Relaxed structures from a DFT study of Ge on Al's site at the inversion domain boundary of the type IDB* on (10-10) in AlN (P63mc)

They can include metastable forms and reference structures, such as a clean host or a free molecule. Learned potentials proposed many of the starting structures, and made any amorphous part.

A guest at one site (Al167GeN168, charge +1), relaxed in r2SCAN:
336
Lattice="9.3213 0 0 0 9.9579 0 0 0 37.7299" pbc="T T T"
Al 3.13 9.906 0.848
Al 9.298 9.906 0.848
N 0.001 3.033 0.868
N 3.105 3.033 0.868
N 6.214 3.035 0.868
Al 3.111 4.936 0.857
Al 6.214 4.935 0.857
Al 9.317 4.936 0.857
N 0 8.016 0.87
N 3.106 8.016 0.87
N 6.214 8.016 0.869
Al 6.214 9.915 0.854
Al 1.553 7.41 1.73
N 1.553 0.545 1.784
N 4.66 0.547 1.766
N 7.768 0.547 1.766
Al 4.662 2.45 1.756
Al 7.765 2.45 1.756
Al 1.553 2.479 1.756
N 1.553 5.524 1.768
N 4.66 5.523 1.764
N 7.767 5.523 1.764
Al 4.664 7.419 1.755
Al 7.764 7.419 1.755
Al 4.681 9.909 3.544
Al 7.747 9.909 3.544
N 1.553 3.034 3.556
N 4.659 3.033 3.557
N 7.769 3.033 3.557
Al 1.553 4.936 3.557
Al 4.664 4.938 3.555
Al 7.764 4.938 3.555
N 1.553 8.028 3.557
N 4.659 8.017 3.556
N 7.769 8.017 3.556
Ge 1.553 9.91 3.558
N 0.016 0.546 4.444
N 3.091 0.546 4.444
N 6.214 0.55 4.454
Al 3.108 2.479 4.453
Al 6.214 2.452 4.454
Al 9.32 2.479 4.453
N 0.003 5.525 4.45
N 3.103 5.525 4.45
N 6.214 5.526 4.451
Al 3.13 7.409 4.465
Al 6.214 7.42 4.454
Al 9.297 7.409 4.465
N 0 3.046 6.24
N 3.106 3.046 6.24
N 6.214 3.049 6.241
N 0.001 8.026 6.24
N 3.105 8.026 6.24
N 6.214 8.026 6.241
Al -0.001 4.938 6.265
Al 3.107 4.938 6.265
Al 6.214 4.938 6.261
Al 0.001 9.907 6.29
Al 3.105 9.907 6.29
Al 6.214 9.914 6.263
N 1.553 0.546 7.116
N 4.659 0.548 7.108
N 7.769 0.548 7.108
Al 1.553 2.469 7.124
Al 4.663 2.47 7.122
Al 7.765 2.47 7.122
N 1.553 5.519 7.118
N 4.66 5.522 7.116
N 7.768 5.522 7.116
Al 1.553 7.434 7.124
Al 4.664 7.439 7.124
Al 7.764 7.439 7.124
Al 1.553 0.647 9.014
Al 4.66 0.645 9.008
Al 7.768 0.645 9.008
N 1.553 2.565 8.99
N 4.66 2.564 8.989
N 7.768 2.564 8.989
Al 1.553 5.621 9.012
Al 4.66 5.622 9.01
Al 7.768 5.622 9.01
N 1.553 7.542 8.989
N 4.66 7.543 8.99
N 7.768 7.543 8.99
N -0.001 0.057 9.862
N 3.107 0.057 9.862
N 6.214 0.057 9.86
Al 3.107 3.147 9.868
Al 6.214 3.147 9.867
Al 9.32 3.147 9.868
N -0.001 5.036 9.866
N 3.107 5.036 9.866
N 6.214 5.036 9.865
Al 0 8.124 9.867
Al 3.107 8.124 9.867
Al 6.214 8.125 9.866
Al -0.001 0.655 11.673
Al 3.107 0.655 11.673
Al 6.214 0.655 11.671
N 0 2.552 11.655
N 3.107 2.552 11.655
N 6.214 2.552 11.655
Al 0 5.634 11.674
Al 3.107 5.634 11.674
Al 6.214 5.634 11.673
N 0 7.531 11.655
N 3.107 7.531 11.655
N 6.214 7.532 11.655
N 1.553 0.062 12.552
N 4.661 0.062 12.552
N 7.767 0.062 12.552
Al 1.553 3.14 12.561
Al 4.661 3.14 12.561
Al 7.767 3.14 12.561
N 1.553 5.041 12.553
N 4.661 5.041 12.553
N 7.767 5.041 12.553
Al 1.553 8.119 12.561
Al 4.661 8.119 12.561
Al 7.767 8.119 12.561
N 1.553 2.55 14.347
N 4.66 2.55 14.347
N 7.767 2.55 14.347
N 1.553 7.529 14.347
N 4.66 7.529 14.347
N 7.767 7.529 14.347
Al 1.553 0.651 14.356
Al 4.661 0.651 14.356
Al 7.767 0.651 14.356
Al 1.553 5.63 14.357
Al 4.66 5.63 14.357
Al 7.767 5.63 14.357
N 0 0.06 15.243
N 3.107 0.06 15.243
N 6.214 0.06 15.244
N 0 5.039 15.244
N 3.107 5.039 15.244
N 6.214 5.039 15.244
Al 0 3.139 15.251
Al 3.107 3.139 15.251
Al 6.214 3.139 15.251
Al 0 8.118 15.251
Al 3.107 8.118 15.251
Al 6.214 8.118 15.251
Al 0 0.65 17.044
Al 3.107 0.65 17.044
Al 6.214 0.65 17.044
N 0 2.549 17.038
N 3.107 2.549 17.038
N 6.214 2.549 17.038
Al 0 5.629 17.045
Al 3.107 5.629 17.045
Al 6.214 5.629 17.045
N 0 7.528 17.038
N 3.107 7.528 17.038
N 6.214 7.528 17.038
N 1.553 0.06 17.935
N 4.66 0.06 17.935
N 7.767 0.06 17.935
Al 1.553 3.139 17.94
Al 4.66 3.139 17.94
Al 7.767 3.139 17.94
N 1.553 5.039 17.935
N 4.66 5.039 17.935
N 7.767 5.039 17.935
Al 1.553 8.118 17.94
Al 4.66 8.118 17.94
Al 7.767 8.118 17.94
Al 1.553 0.65 19.733
Al 4.66 0.65 19.733
Al 7.767 0.65 19.733
N 1.553 2.55 19.73
N 4.66 2.55 19.73
N 7.767 2.55 19.73
Al 1.553 5.629 19.733
Al 4.66 5.629 19.733
Al 7.767 5.629 19.733
N 1.553 7.529 19.73
N 4.66 7.529 19.73
N 7.767 7.529 19.73
N 0 0.061 20.627
N 3.107 0.061 20.627
N 6.214 0.061 20.627
Al 0 3.14 20.628
Al 3.107 3.14 20.628
Al 6.214 3.14 20.628
N 0 5.04 20.627
N 3.107 5.04 20.627
N 6.214 5.04 20.627
Al 0 8.119 20.628
Al 3.107 8.119 20.628
Al 6.214 8.119 20.628
Al 0 0.65 22.423
Al 3.107 0.65 22.423
Al 6.214 0.65 22.423
N 0 2.551 22.421
N 3.107 2.551 22.421
N 6.214 2.551 22.421
Al 0 5.629 22.423
Al 3.107 5.629 22.423
Al 6.214 5.629 22.423
N 0 7.53 22.421
N 3.107 7.53 22.421
N 6.214 7.53 22.421
N 1.553 0.063 23.318
N 4.66 0.063 23.318
N 7.767 0.063 23.318
Al 1.553 3.144 23.312
Al 4.66 3.144 23.312
Al 7.767 3.144 23.312
N 1.553 5.042 23.318
N 4.66 5.042 23.318
N 7.767 5.042 23.318
Al 1.553 8.123 23.312
Al 4.66 8.123 23.312
Al 7.767 8.123 23.312
Al 1.553 0.657 25.116
Al 4.66 0.657 25.116
Al 7.767 0.657 25.116
N 1.553 2.547 25.11
N 4.66 2.547 25.11
N 7.767 2.547 25.11
Al 1.553 5.636 25.116
Al 4.66 5.636 25.116
Al 7.767 5.636 25.116
N 1.553 7.526 25.11
N 4.66 7.526 25.11
N 7.767 7.526 25.11
N 0 0.075 25.984
N 3.107 0.075 25.984
N 6.214 0.075 25.984
Al 0 3.133 25.975
Al 3.107 3.133 25.975
Al 6.214 3.133 25.975
N 0 5.054 25.984
N 3.107 5.054 25.984
N 6.214 5.054 25.984
Al 0 8.112 25.975
Al 3.107 8.112 25.975
Al 6.214 8.112 25.975
N 0 3.036 27.86
N 3.107 3.036 27.86
N 6.214 3.036 27.86
Al 0 4.956 27.859
Al 3.107 4.956 27.859
Al 6.214 4.956 27.859
N 0 8.015 27.86
N 3.107 8.015 27.86
N 6.214 8.015 27.86
Al 0 9.935 27.859
Al 3.107 9.935 27.859
Al 6.214 9.935 27.859
N 1.553 0.563 28.734
N 4.66 0.563 28.734
N 7.767 0.563 28.734
Al 1.553 2.453 28.717
Al 4.66 2.453 28.717
Al 7.767 2.453 28.717
N 1.553 5.542 28.734
N 4.66 5.542 28.734
N 7.767 5.542 28.734
Al 1.553 7.432 28.717
Al 4.66 7.432 28.717
Al 7.767 7.432 28.717
N 1.553 3.044 30.525
N 4.66 3.044 30.526
N 7.767 3.044 30.526
Al 1.553 4.941 30.522
Al 4.66 4.941 30.522
Al 7.767 4.942 30.522
N 1.553 8.023 30.526
N 4.66 8.023 30.526
N 7.767 8.023 30.526
Al 1.553 9.92 30.522
Al 4.66 9.92 30.522
Al 7.767 9.92 30.522
N 0 0.555 31.422
N 3.107 0.555 31.422
N 6.214 0.555 31.423
Al 0 2.456 31.411
Al 3.107 2.456 31.411
Al 6.214 2.456 31.411
N 0 5.534 31.422
N 3.107 5.534 31.422
N 6.214 5.534 31.422
Al 0 7.434 31.411
Al 3.107 7.434 31.411
Al 6.214 7.435 31.411
N 0 3.042 33.217
N 3.107 3.042 33.217
N 6.214 3.042 33.217
Al -0.001 4.942 33.206
Al 3.107 4.942 33.206
Al 6.214 4.942 33.206
N 0 8.021 33.217
N 3.107 8.021 33.217
N 6.214 8.022 33.218
Al 0 9.921 33.206
Al 3.107 9.921 33.206
Al 6.214 9.921 33.207
N 1.553 0.552 34.115
N 4.659 0.553 34.115
N 7.768 0.553 34.115
Al 1.553 2.452 34.1
Al 4.66 2.453 34.101
Al 7.767 2.453 34.101
N 1.553 5.531 34.114
N 4.66 5.531 34.114
N 7.768 5.531 34.114
Al 1.553 7.43 34.1
Al 4.66 7.431 34.101
Al 7.767 7.431 34.101
N 1.553 3.039 35.907
N 4.66 3.039 35.908
N 7.768 3.039 35.908
Al 1.553 4.939 35.895
Al 4.661 4.939 35.895
Al 7.767 4.939 35.895
N 1.553 8.018 35.909
N 4.66 8.02 35.909
N 7.768 8.02 35.909
Al 1.553 9.916 35.893
Al 4.661 9.919 35.894
Al 7.767 9.919 35.894
N 0.004 0.55 36.811
N 3.102 0.55 36.811
N 6.214 0.549 36.805
Al 6.214 2.45 36.792
Al 0 2.452 36.79
Al 3.106 2.452 36.79
N 0 5.527 36.806
N 3.106 5.527 36.806
N 6.214 5.528 36.804
Al 3.108 7.425 36.787
Al 6.214 7.427 36.792
Al 9.32 7.425 36.787

A guest at one site (Al167GeN168, charge +1), relaxed in r2SCAN:
336
Lattice="9.3213 0 0 0 9.9579 0 0 0 37.7299" pbc="T T T"
N -0.001 3.031 0.865
N 3.105 3.03 0.866
N 6.215 3.03 0.866
Al -0.001 4.932 0.866
Al 3.11 4.933 0.863
Al 6.21 4.933 0.863
N -0.001 8.024 0.866
N 3.105 8.014 0.866
N 6.215 8.014 0.866
Ge -0.001 9.905 0.866
Al 3.127 9.904 0.852
Al 6.193 9.904 0.852
N 1.536 0.543 1.753
N 4.66 0.546 1.764
N 7.784 0.543 1.753
Al 1.554 2.478 1.766
Al 4.66 2.451 1.768
Al 7.766 2.478 1.766
N 1.55 5.522 1.76
N 4.66 5.522 1.761
N 7.77 5.522 1.76
Al 1.577 7.408 1.779
Al 4.66 7.418 1.768
Al 7.743 7.408 1.779
N 1.553 3.034 3.553
N 4.66 3.037 3.555
N 7.768 3.034 3.553
Al 1.553 4.937 3.57
Al 4.66 4.938 3.565
Al 7.767 4.937 3.57
N 1.551 8.016 3.552
N 4.66 8.015 3.553
N 7.769 8.016 3.552
Al 1.551 9.907 3.592
Al 4.66 9.913 3.567
Al 7.769 9.907 3.592
N 3.105 0.55 4.443
N 6.215 0.55 4.443
N -0.001 0.549 4.45
Al -0.001 2.449 4.46
Al 3.109 2.45 4.458
Al 6.211 2.45 4.458
N -0.001 5.525 4.451
N 3.106 5.527 4.45
N 6.214 5.527 4.45
Al -0.001 7.418 4.461
Al 3.11 7.422 4.46
Al 6.21 7.422 4.46
N -0.001 3.049 6.241
N 3.106 3.049 6.24
N 6.214 3.049 6.24
N -0.001 8.029 6.24
N 3.106 8.03 6.24
N 6.214 8.03 6.24
Al -0.001 4.939 6.267
Al 3.107 4.939 6.265
Al 6.214 4.939 6.265
Al -0.001 9.917 6.272
Al 3.107 9.919 6.265
Al 6.213 9.919 6.265
N 1.554 0.547 7.115
N 4.66 0.548 7.112
N 7.766 0.547 7.115
Al 1.553 2.467 7.123
Al 4.66 2.468 7.122
Al 7.767 2.467 7.123
N 1.553 5.525 7.116
N 4.66 5.525 7.115
N 7.767 5.525 7.116
Al 1.553 7.444 7.123
Al 4.66 7.445 7.122
Al 7.767 7.444 7.123
Al 1.553 0.645 9.008
Al 4.66 0.645 9.007
Al 7.767 0.645 9.008
N 1.553 2.566 8.991
N 4.66 2.565 8.99
N 7.767 2.566 8.991
Al 1.553 5.624 9.008
Al 4.66 5.624 9.008
Al 7.767 5.624 9.008
N 1.553 7.545 8.991
N 4.66 7.545 8.99
N 7.767 7.545 8.991
N -0.001 0.058 9.864
N 3.107 0.058 9.864
N 6.213 0.058 9.864
Al -0.001 3.148 9.866
Al 3.107 3.148 9.866
Al 6.213 3.148 9.866
N -0.001 5.037 9.865
N 3.107 5.037 9.865
N 6.213 5.037 9.865
Al -0.001 8.126 9.866
Al 3.107 8.126 9.866
Al 6.213 8.126 9.866
Al -0.001 0.656 11.671
Al 3.107 0.656 11.671
Al 6.213 0.656 11.671
N -0.001 2.554 11.656
N 3.107 2.554 11.656
N 6.214 2.554 11.656
Al -0.001 5.635 11.671
Al 3.107 5.635 11.671
Al 6.214 5.635 11.671
N -0.001 7.533 11.656
N 3.107 7.533 11.656
N 6.214 7.533 11.656
N 1.553 0.063 12.553
N 4.66 0.063 12.553
N 7.767 0.063 12.553
Al 1.553 3.141 12.56
Al 4.66 3.141 12.56
Al 7.767 3.141 12.56
N 1.553 5.042 12.554
N 4.66 5.042 12.554
N 7.767 5.042 12.554
Al 1.553 8.12 12.56
Al 4.66 8.12 12.56
Al 7.767 8.12 12.56
N 1.553 2.552 14.348
N 4.66 2.552 14.348
N 7.767 2.552 14.348
N 1.553 7.53 14.348
N 4.66 7.53 14.348
N 7.767 7.53 14.348
Al 1.553 0.652 14.355
Al 4.66 0.652 14.355
Al 7.767 0.652 14.355
Al 1.553 5.631 14.355
Al 4.66 5.631 14.355
Al 7.767 5.631 14.355
N -0.001 0.062 15.245
N 3.106 0.062 15.245
N 6.214 0.062 15.245
Al -0.001 3.141 15.249
Al 3.106 3.141 15.249
Al 6.214 3.141 15.249
N -0.001 5.041 15.245
N 3.106 5.041 15.245
N 6.214 5.041 15.245
Al -0.001 8.12 15.249
Al 3.106 8.12 15.249
Al 6.214 8.12 15.249
Al -0.001 0.651 17.042
Al 3.106 0.651 17.043
Al 6.214 0.651 17.043
N -0.001 2.551 17.039
N 3.106 2.551 17.039
N 6.214 2.551 17.039
Al -0.001 5.63 17.043
Al 3.106 5.63 17.043
Al 6.214 5.63 17.043
N -0.001 7.53 17.039
N 3.106 7.53 17.039
N 6.214 7.53 17.039
N 1.553 0.061 17.936
N 4.66 0.061 17.936
N 7.767 0.061 17.936
Al 1.553 3.14 17.938
Al 4.66 3.14 17.938
Al 7.767 3.14 17.938
N 1.553 5.04 17.936
N 4.66 5.04 17.936
N 7.767 5.04 17.936
Al 1.553 8.119 17.938
Al 4.66 8.119 17.938
Al 7.767 8.119 17.938
Al 1.553 0.651 19.731
Al 4.66 0.651 19.731
Al 7.767 0.651 19.731
N 1.553 2.551 19.731
N 4.66 2.551 19.731
N 7.767 2.551 19.731
Al 1.553 5.63 19.731
Al 4.66 5.63 19.731
Al 7.767 5.63 19.731
N 1.553 7.53 19.731
N 4.66 7.53 19.731
N 7.767 7.53 19.731
N -0.001 0.062 20.628
N 3.106 0.062 20.628
N 6.214 0.062 20.628
Al -0.001 3.142 20.626
Al 3.106 3.142 20.626
Al 6.214 3.142 20.626
N -0.001 5.041 20.628
N 3.106 5.041 20.628
N 6.214 5.041 20.628
Al -0.001 8.12 20.626
Al 3.106 8.12 20.626
Al 6.214 8.12 20.626
Al -0.001 0.652 22.421
Al 3.106 0.652 22.421
Al 6.213 0.652 22.421
N -0.001 2.553 22.422
N 3.106 2.553 22.422
N 6.213 2.553 22.422
Al -0.001 5.631 22.421
Al 3.106 5.631 22.421
Al 6.213 5.631 22.421
N -0.001 7.532 22.422
N 3.106 7.532 22.422
N 6.213 7.532 22.422
N 1.553 0.064 23.319
N 4.66 0.064 23.319
N 7.767 0.064 23.319
Al 1.553 3.146 23.309
Al 4.66 3.146 23.309
Al 7.767 3.146 23.309
N 1.553 5.043 23.319
N 4.66 5.043 23.319
N 7.767 5.043 23.319
Al 1.553 8.125 23.309
Al 4.66 8.125 23.309
Al 7.767 8.125 23.309
Al 1.553 0.658 25.114
Al 4.66 0.658 25.114
Al 7.767 0.658 25.114
N 1.553 2.548 25.11
N 4.66 2.548 25.11
N 7.767 2.548 25.11
Al 1.553 5.637 25.114
Al 4.66 5.637 25.114
Al 7.767 5.637 25.114
N 1.553 7.527 25.111
N 4.66 7.527 25.111
N 7.767 7.527 25.111
N -0.001 0.076 25.984
N 3.106 0.076 25.985
N 6.213 0.076 25.985
Al -0.001 3.135 25.972
Al 3.106 3.135 25.972
Al 6.213 3.135 25.972
N -0.001 5.055 25.984
N 3.106 5.055 25.984
N 6.213 5.055 25.984
Al -0.001 8.114 25.972
Al 3.106 8.114 25.972
Al 6.213 8.114 25.972
N -0.001 3.037 27.86
N 3.106 3.037 27.86
N 6.213 3.037 27.86
Al -0.001 4.957 27.857
Al 3.106 4.957 27.857
Al 6.213 4.957 27.857
N -0.001 8.016 27.86
N 3.106 8.016 27.861
N 6.213 8.016 27.861
Al -0.001 9.936 27.857
Al 3.106 9.936 27.857
Al 6.213 9.936 27.857
N 1.553 0.563 28.735
N 4.66 0.563 28.735
N 7.767 0.563 28.735
Al 1.553 2.453 28.714
Al 4.66 2.453 28.715
Al 7.767 2.453 28.714
N 1.553 5.542 28.735
N 4.66 5.542 28.735
N 7.767 5.542 28.735
Al 1.553 7.432 28.714
Al 4.66 7.432 28.715
Al 7.767 7.432 28.714
N 1.553 3.043 30.526
N 4.66 3.043 30.526
N 7.767 3.043 30.526
Al 1.553 4.94 30.52
Al 4.66 4.94 30.52
Al 7.767 4.94 30.52
N 1.553 8.022 30.526
N 4.66 8.022 30.527
N 7.767 8.022 30.526
Al 1.553 9.919 30.52
Al 4.66 9.919 30.521
Al 7.767 9.919 30.52
N -0.001 0.552 31.424
N 3.105 0.553 31.424
N 6.214 0.553 31.424
Al -0.001 2.454 31.408
Al 3.106 2.454 31.408
Al 6.214 2.454 31.408
N -0.001 5.531 31.423
N 3.106 5.531 31.423
N 6.214 5.531 31.423
Al -0.001 7.431 31.408
Al 3.106 7.432 31.409
Al 6.213 7.432 31.409
N -0.001 3.038 33.217
N 3.106 3.038 33.217
N 6.214 3.038 33.217
Al -0.001 4.938 33.204
Al 3.107 4.938 33.205
Al 6.213 4.938 33.205
N -0.001 8.017 33.218
N 3.106 8.019 33.218
N 6.214 8.019 33.218
Al -0.001 9.915 33.203
Al 3.107 9.918 33.204
Al 6.213 9.918 33.204
N 1.548 0.549 34.12
N 4.66 0.548 34.114
N 7.771 0.549 34.12
Al 4.66 2.449 34.101
Al 1.553 2.451 34.098
Al 7.767 2.451 34.098
N 1.553 5.526 34.115
N 4.66 5.527 34.113
N 7.767 5.526 34.115
Al 1.554 7.424 34.096
Al 4.66 7.426 34.101
Al 7.766 7.424 34.096
N 1.552 3.032 35.907
N 4.66 3.033 35.907
N 7.768 3.032 35.907
Al 1.557 4.934 35.896
Al 4.66 4.933 35.896
Al 7.763 4.934 35.896
N 1.552 8.014 35.909
N 4.66 8.014 35.908
N 7.768 8.014 35.909
Al 1.576 9.904 35.887
Al 4.66 9.913 35.892
Al 7.744 9.904 35.887
N -0.001 0.543 36.823
N 3.106 0.544 36.805
N 6.214 0.544 36.805
Al 3.109 2.448 36.796
Al 6.211 2.448 36.796
Al -0.001 2.477 36.795
N -0.001 5.522 36.807
N 3.106 5.521 36.803
N 6.213 5.521 36.803
Al -0.001 7.408 36.769
Al 3.11 7.417 36.795
Al 6.21 7.417 36.795

A guest at one site (Al167GeN168, charge +1), relaxed in r2SCAN:
336
Lattice="9.3213 0 0 0 9.9579 0 0 0 37.7299" pbc="T T T"
N 0 3.04 0.865
N 3.107 3.04 0.865
N 6.214 3.04 0.865
Al 0 4.94 0.863
Al 3.107 4.94 0.863
Al 6.214 4.94 0.863
N 0 8.019 0.865
N 3.107 8.019 0.865
N 6.214 8.019 0.865
Al 0 9.919 0.863
Al 3.107 9.919 0.863
Al 6.214 9.919 0.863
N 1.554 0.55 1.762
N 4.661 0.55 1.762
N 7.768 0.55 1.762
Al 1.554 2.45 1.757
Al 4.661 2.45 1.757
Al 7.768 2.45 1.757
N 1.554 5.529 1.762
N 4.661 5.529 1.762
N 7.768 5.529 1.762
Al 1.554 7.429 1.757
Al 4.661 7.429 1.757
Al 7.768 7.429 1.757
N 1.554 3.039 3.557
N 4.661 3.039 3.557
N 7.768 3.039 3.557
Al 1.554 4.94 3.552
Al 4.661 4.94 3.552
Al 7.768 4.94 3.552
N 1.554 8.018 3.556
N 4.661 8.018 3.556
N 7.768 8.018 3.556
Al 1.554 9.919 3.552
Al 4.661 9.919 3.552
Al 7.768 9.919 3.552
Al 0 2.445 4.441
Al 3.107 2.445 4.441
Al 6.214 2.445 4.441
Al 0 7.424 4.441
Al 3.107 7.424 4.441
Al 6.214 7.424 4.441
N 0 0.548 4.454
N 3.107 0.548 4.454
N 6.214 0.548 4.454
N 0 5.527 4.453
N 3.107 5.527 4.454
N 6.214 5.527 4.454
N 0 3.043 6.245
N 3.107 3.043 6.245
N 6.214 3.043 6.245
Al 0 4.933 6.246
Al 3.107 4.933 6.246
Al 6.214 4.933 6.246
N 0 8.022 6.245
N 3.107 8.022 6.245
N 6.214 8.022 6.245
Al 0 9.912 6.246
Al 3.107 9.912 6.246
Al 6.214 9.912 6.246
N 1.553 0.536 7.119
N 4.661 0.536 7.12
N 7.768 0.536 7.119
Al 1.554 2.457 7.104
Al 4.661 2.457 7.104
Al 7.768 2.457 7.104
N 1.554 5.515 7.119
N 4.661 5.515 7.119
N 7.768 5.515 7.119
Al 1.554 7.436 7.103
Al 4.661 7.436 7.104
Al 7.768 7.436 7.103
Al 1.553 0.635 8.989
Al 4.661 0.635 8.99
Al 7.768 0.635 8.989
N 1.554 2.555 8.995
N 4.661 2.555 8.995
N 7.768 2.555 8.995
Al 1.554 5.615 8.989
Al 4.661 5.614 8.989
Al 7.768 5.615 8.989
N 1.553 7.535 8.994
N 4.661 7.535 8.995
N 7.768 7.535 8.994
Al 0 3.141 9.845
Al 3.107 3.141 9.846
Al 6.214 3.141 9.846
Al 0 8.119 9.845
Al 3.107 8.119 9.846
Al 6.214 8.119 9.846
N 0 0.052 9.871
N 3.106 0.051 9.871
N 6.215 0.051 9.871
N 0 5.031 9.869
N 3.107 5.03 9.869
N 6.214 5.03 9.869
Al 0 0.657 11.651
Al 3.108 0.654 11.652
Al 6.214 0.654 11.652
N 0 2.552 11.661
N 3.107 2.55 11.661
N 6.215 2.55 11.661
Al 0 5.634 11.652
Al 3.108 5.634 11.652
Al 6.213 5.634 11.652
N 0 7.531 11.66
N 3.107 7.531 11.661
N 6.215 7.531 11.661
Al 1.555 3.145 12.538
Al 4.661 3.143 12.542
Al 7.767 3.145 12.538
Al 1.553 8.118 12.54
Al 4.661 8.12 12.542
Al 7.768 8.118 12.54
N 1.549 0.063 12.563
N 4.661 0.064 12.557
N 7.772 0.063 12.563
N 1.553 5.044 12.558
N 4.661 5.043 12.557
N 7.768 5.044 12.558
Al 1.577 0.667 14.33
Al 4.661 0.658 14.336
Al 7.744 0.667 14.33
Al 1.558 5.637 14.339
Al 4.661 5.637 14.339
Al 7.763 5.637 14.339
N 1.553 2.557 14.353
N 4.661 2.556 14.351
N 7.768 2.557 14.353
N 1.552 7.539 14.351
N 4.661 7.538 14.35
N 7.769 7.539 14.351
N 3.106 0.069 15.248
N 6.215 0.069 15.248
Al 0 3.163 15.212
Al 3.111 3.154 15.238
Al 6.211 3.154 15.238
N 3.107 5.05 15.247
N 6.214 5.05 15.247
Al 0 8.094 15.238
Al 3.109 8.123 15.239
Al 6.212 8.123 15.239
N 0 0.07 15.267
N 0 5.049 15.251
Ge 0 0.667 17.038
Al 3.128 0.668 17.025
Al 6.194 0.667 17.025
N 0 2.548 17.039
N 3.105 2.558 17.039
N 6.216 2.558 17.039
Al 0 5.64 17.038
Al 3.111 5.639 17.035
Al 6.211 5.639 17.035
N 0 7.541 17.039
N 3.106 7.542 17.04
N 6.215 7.542 17.04
N 1.537 0.071 17.926
N 4.661 0.068 17.937
N 7.784 0.071 17.926
Al 4.661 3.153 17.942
N 1.55 5.05 17.933
N 4.661 5.05 17.934
N 7.771 5.05 17.933
Al 1.555 8.094 17.94
Al 4.661 8.121 17.942
Al 7.766 8.094 17.94
Al 1.578 3.164 17.953
Al 7.744 3.164 17.953
Al 4.661 0.661 19.739
N 1.552 2.557 19.726
N 4.661 2.558 19.727
N 7.769 2.557 19.726
Al 1.554 5.637 19.741
Al 4.661 5.636 19.737
Al 7.768 5.637 19.741
N 1.553 7.539 19.726
N 4.661 7.536 19.728
N 7.768 7.539 19.726
Al 1.552 0.667 19.764
Al 7.769 0.667 19.764
N 0 0.067 20.624
N 3.105 0.065 20.616
N 6.216 0.065 20.616
Al 3.11 3.149 20.638
Al 6.211 3.149 20.638
Al 0 3.152 20.639
N 0 5.048 20.625
N 3.106 5.046 20.623
N 6.215 5.046 20.623
Al 0 8.122 20.638
Al 3.109 8.121 20.636
Al 6.212 8.121 20.636
Al 0 0.652 22.439
Al 3.107 0.651 22.433
Al 6.214 0.651 22.433
N 0 2.552 22.417
N 3.107 2.551 22.417
N 6.215 2.551 22.417
Al 0 5.631 22.435
Al 3.107 5.631 22.433
Al 6.214 5.631 22.433
N 0 7.532 22.418
N 3.107 7.532 22.417
N 6.215 7.532 22.417
N 1.554 0.061 23.313
N 4.661 0.061 23.311
N 7.767 0.061 23.313
Al 1.554 3.144 23.322
Al 4.661 3.143 23.322
Al 7.767 3.144 23.322
N 1.554 5.04 23.314
N 4.661 5.04 23.314
N 7.768 5.04 23.314
Al 1.554 8.121 23.322
Al 4.661 8.121 23.322
Al 7.767 8.121 23.322
Al 1.554 0.651 25.128
Al 4.661 0.65 25.127
Al 7.767 0.651 25.128
N 1.554 2.54 25.105
N 4.661 2.54 25.105
N 7.768 2.54 25.105
Al 1.554 5.629 25.128
Al 4.661 5.629 25.128
Al 7.768 5.629 25.128
N 1.554 7.519 25.106
N 4.661 7.519 25.105
N 7.768 7.519 25.106
N 0 0.065 25.979
N 3.107 0.065 25.979
N 6.214 0.065 25.979
Al 0 3.125 25.985
Al 3.107 3.125 25.985
Al 6.214 3.125 25.985
N 0 5.045 25.98
N 3.107 5.044 25.98
N 6.214 5.044 25.98
Al 0 8.103 25.985
Al 3.107 8.103 25.985
Al 6.214 8.103 25.985
N 0 3.026 27.856
N 3.107 3.026 27.856
N 6.214 3.026 27.856
Al 0 4.947 27.87
Al 3.107 4.946 27.87
Al 6.214 4.946 27.87
N 0 8.005 27.856
N 3.107 8.005 27.856
N 6.214 8.005 27.856
Al 0 9.925 27.87
Al 3.107 9.925 27.87
Al 6.214 9.925 27.87
N 1.554 0.554 28.729
N 4.661 0.554 28.729
N 7.768 0.554 28.729
Al 1.554 2.444 28.728
Al 4.661 2.444 28.728
Al 7.768 2.444 28.728
N 1.554 5.533 28.73
N 4.661 5.533 28.73
N 7.768 5.533 28.73
Al 1.554 7.423 28.728
Al 4.661 7.423 28.728
Al 7.768 7.423 28.728
N 1.554 3.038 30.521
N 4.661 3.038 30.521
N 7.768 3.038 30.521
Al 1.554 4.935 30.533
Al 4.661 4.935 30.533
Al 7.768 4.935 30.533
N 1.554 8.017 30.521
N 4.661 8.017 30.521
N 7.768 8.017 30.521
Al 1.554 9.914 30.533
Al 4.661 9.914 30.533
Al 7.768 9.914 30.533
N 0 0.549 31.418
N 3.107 0.549 31.418
N 6.214 0.549 31.418
Al 0 2.45 31.421
Al 3.107 2.45 31.421
Al 6.214 2.45 31.421
N 0 5.528 31.418
N 3.107 5.528 31.418
N 6.214 5.528 31.418
Al 0 7.429 31.421
Al 3.107 7.429 31.421
Al 6.214 7.429 31.421
N 0 3.04 33.212
N 3.107 3.04 33.212
N 6.214 3.04 33.212
Al 0 4.939 33.216
Al 3.107 4.939 33.216
Al 6.214 4.939 33.216
N 0 8.019 33.212
N 3.107 8.019 33.212
N 6.214 8.019 33.212
Al 0 9.918 33.216
Al 3.107 9.918 33.216
Al 6.214 9.918 33.216
N 1.554 0.551 34.109
N 4.661 0.551 34.109
N 7.768 0.551 34.109
Al 1.554 2.451 34.111
Al 4.661 2.451 34.111
Al 7.768 2.451 34.111
N 1.554 5.53 34.109
N 4.661 5.53 34.109
N 7.768 5.53 34.109
Al 1.554 7.43 34.111
Al 4.661 7.43 34.111
Al 7.768 7.43 34.111
N 1.554 3.041 35.904
N 4.661 3.041 35.904
N 7.768 3.041 35.904
Al 1.554 4.941 35.904
Al 4.661 4.941 35.904
Al 7.768 4.941 35.904
N 1.554 8.02 35.904
N 4.661 8.02 35.904
N 7.768 8.02 35.904
Al 1.554 9.919 35.904
Al 4.661 9.919 35.904
Al 7.768 9.919 35.904
N 0 0.551 36.801
N 3.107 0.551 36.801
N 6.214 0.551 36.801
Al 0 2.451 36.799
Al 3.107 2.451 36.799
Al 6.214 2.451 36.799
N 0 5.53 36.801
N 3.107 5.53 36.801
N 6.214 5.53 36.801
Al 0 7.43 36.799
Al 3.107 7.43 36.799
Al 6.214 7.43 36.799
